Relaxed structures from a DFT study of In on Ir's site in Ir (Fm-3m)

They can include metastable forms and reference structures, such as a clean host or a free molecule. Learned potentials proposed many of the starting structures, and made any amorphous part.

A periodic cell (InIr107), relaxed in PBEsol:
108
Lattice="0 0 11.4899 11.4899 0 0 0 11.4899 0" pbc="T T T"
Ir 1.913 0.003 1.911
Ir 5.712 0.003 1.942
Ir 9.603 0.003 1.942
Ir 0 1.922 1.915
Ir 3.826 1.922 1.914
Ir 7.658 1.949 1.942
Ir 1.913 3.835 1.914
Ir 5.74 3.835 1.915
Ir 9.576 3.835 1.915
Ir -0.001 5.748 1.914
Ir 3.826 5.748 1.914
Ir 7.658 5.748 1.911
Ir 1.913 7.661 1.914
Ir 5.74 7.661 1.915
Ir 9.576 7.661 1.915
Ir 7.658 9.548 1.942
Ir 0 9.575 1.915
Ir 3.826 9.575 1.915
Ir 0.011 0.003 3.84
Ir 3.814 0.003 3.84
Ir 7.658 0.003 3.82
Ir 1.913 1.921 3.828
Ir 5.739 1.922 3.828
Ir 9.576 1.922 3.828
Ir 3.827 3.834 3.827
Ir 7.658 3.847 3.84
Ir 11.488 3.834 3.827
Ir 1.913 5.748 3.828
Ir 5.74 5.748 3.828
Ir 9.575 5.748 3.828
Ir 7.658 7.65 3.84
Ir 3.827 7.662 3.827
Ir 11.488 7.662 3.827
Ir 1.913 9.575 3.828
Ir 5.739 9.575 3.828
Ir 9.576 9.575 3.828
Ir 1.913 0.003 5.741
Ir 5.743 0.003 5.741
Ir 9.572 0.003 5.741
Ir -0.001 1.921 5.741
Ir 3.826 1.921 5.741
Ir 7.658 1.918 5.741
Ir 1.913 3.835 5.741
Ir 5.74 3.835 5.741
Ir 9.575 3.835 5.741
Ir -0.001 5.748 5.741
Ir 3.826 5.748 5.741
Ir 7.658 5.748 5.741
Ir 1.913 7.662 5.741
Ir 5.74 7.662 5.741
Ir 9.576 7.662 5.741
Ir -0.001 9.575 5.741
Ir 3.826 9.575 5.741
Ir 7.658 9.579 5.741
Ir 0.012 0.003 7.642
Ir 3.814 0.003 7.642
Ir 7.658 3.847 7.642
Ir 7.658 7.649 7.642
Ir 7.658 0.003 7.663
Ir 1.913 1.921 7.654
Ir 5.74 1.922 7.654
Ir 9.576 1.922 7.654
Ir 3.827 3.834 7.655
Ir 11.489 3.834 7.655
Ir 1.913 5.748 7.655
Ir 5.74 5.748 7.655
Ir 9.576 5.748 7.655
Ir 3.827 7.662 7.655
Ir 11.489 7.662 7.655
Ir 1.913 9.575 7.655
Ir 5.74 9.575 7.654
Ir 9.576 9.575 7.654
Ir 5.712 0.003 9.541
Ir 9.604 0.003 9.54
Ir 7.658 1.949 9.541
Ir 7.658 9.547 9.54
Ir 1.913 0.003 9.572
Ir 0 1.922 9.568
Ir 3.826 1.922 9.568
Ir 1.913 3.835 9.568
Ir 5.739 3.835 9.568
Ir 9.576 3.835 9.568
Ir -0.001 5.748 9.568
Ir 3.826 5.748 9.568
Ir 7.658 5.748 9.572
Ir 1.913 7.662 9.568
Ir 5.739 7.661 9.568
Ir 9.576 7.661 9.568
Ir 0 9.575 9.568
Ir 3.826 9.575 9.568
Ir 3.834 0.003 11.486
In 7.658 0.003 11.486
Ir 11.481 0.003 11.486
Ir 1.913 1.918 11.486
Ir 5.712 1.949 11.486
Ir 9.603 1.949 11.486
Ir 0.011 3.847 11.486
Ir 3.814 3.847 11.486
Ir 7.658 3.827 11.486
Ir 1.913 5.748 11.486
Ir 5.743 5.748 11.486
Ir 9.572 5.748 11.486
Ir 0.012 7.649 11.486
Ir 3.814 7.65 11.486
Ir 7.658 7.67 11.486
Ir 5.712 9.547 11.486
Ir 9.604 9.547 11.486
Ir 1.913 9.579 11.486
